Relaxed structures from a DFT study of the aqueous cleavage of the Ga-As bond of GaCl2(H2O)-AsH2 (a cluster model of GaAs) by OH⁻; 3 further explicit waters, hydrolysis

They can include metastable forms and fragments. Learned potentials proposed many of the starting structures.

The reactants' complex (1 As, 2 Cl, 1 Ga, 11 H and 5 O atoms, charge -1, singlet), relaxed in B3LYP-D4 in a continuum of water:
20
pbc="F F F"
O 2.168 -0.392 -0.108
Ga -1.188 0.473 1.383
Cl -2.723 2.057 1.925
Cl -0.503 -0.365 3.403
As -1.873 -1.281 -0.158
O 0.293 1.43 0.714
O -0.144 1.823 -1.925
O 1.497 -2.414 1.658
O 0.778 -0.698 -2.555
H 1.568 0.311 0.242
H 1.781 -0.596 -0.988
H -2.771 -0.34 -0.957
H -3.019 -1.735 0.743
H 0.544 2.188 1.265
H 0.446 2.515 -2.259
H 0.033 1.776 -0.948
H 1.754 -1.724 1
H 0.888 -1.944 2.255
H 0.411 0.209 -2.411
H 0.06 -1.292 -2.28

The products' complex (1 As, 2 Cl, 1 Ga, 11 H and 5 O atoms, charge -1, singlet), relaxed in B3LYP-D4 in a continuum of water:
20
pbc="F F F"
O 1.137 1.218 -0.507
Ga 1.061 -0.505 -1.215
Cl 2.75 -1.72 -0.41
Cl 1.188 -0.414 -3.437
As 0.034 -2.213 2.599
O -2.499 0.64 -1.505
O -0.384 1.297 1.787
O -0.586 -1.241 -0.819
O -0.713 2.84 -1.648
H 0.024 2.295 -1.267
H 2.037 1.574 -0.458
H -0.606 -2.737 3.878
H 0.324 -3.603 2.05
H -1.849 -0.055 -1.244
H -0.462 0.354 2.009
H 0.188 1.298 0.982
H 1.413 -2.062 3.226
H -0.657 -1.422 0.134
H -0.45 3.006 -2.566
H -1.949 1.449 -1.589

An intermediate (1 As, 2 Cl, 1 Ga, 11 H and 5 O atoms, charge -1, singlet), relaxed in B3LYP-D4 in a continuum of water:
20
pbc="F F F"
O -0.8 1.433 0.543
Ga -0.525 -0.415 0.679
Cl 1.522 -0.056 2.014
Cl -2.609 -0.864 -0.516
As -1.567 -1.64 2.622
O 0.449 -1.402 -0.578
O 3.056 1.552 -0.362
O 0.676 2.189 -1.652
O 0.344 -0.241 -2.997
H 0.547 1.401 -2.228
H -1.703 1.567 0.215
H -2.796 -0.975 3.171
H -2.084 -3.011 2.295
H -0.563 -0.356 -3.318
H 2.682 1.059 0.395
H 2.256 1.816 -0.876
H -0.757 -1.887 3.861
H 0.129 1.98 -0.852
H 1.377 -1.433 -0.298
H 0.365 -0.716 -2.119

An intermediate (1 As, 2 Cl, 1 Ga, 11 H and 5 O atoms, charge -1, singlet), relaxed in B3LYP-D4 in a continuum of water:
20
pbc="F F F"
O 0.688 1.159 -1.264
Ga 1.148 -0.625 -1.433
Cl 3.297 -1.019 -1.147
Cl 0.393 -1.491 -3.322
As 1.489 -1.465 2.872
O -2.289 -0.771 0.052
O 0.188 1.642 1.429
O 0.208 -1.516 -0.03
O -1.999 1.409 -1.54
H -1.008 1.386 -1.531
H 1.272 1.757 -1.755
H 2.461 -0.285 2.765
H 0.476 -0.633 3.668
H -2.272 0.042 -0.52
H 0.475 0.795 1.822
H 0.383 1.529 0.471
H 0.627 -1.434 0.94
H -0.77 -1.244 0.041
H -2.248 1.217 -2.456
H -2.519 -0.453 0.939
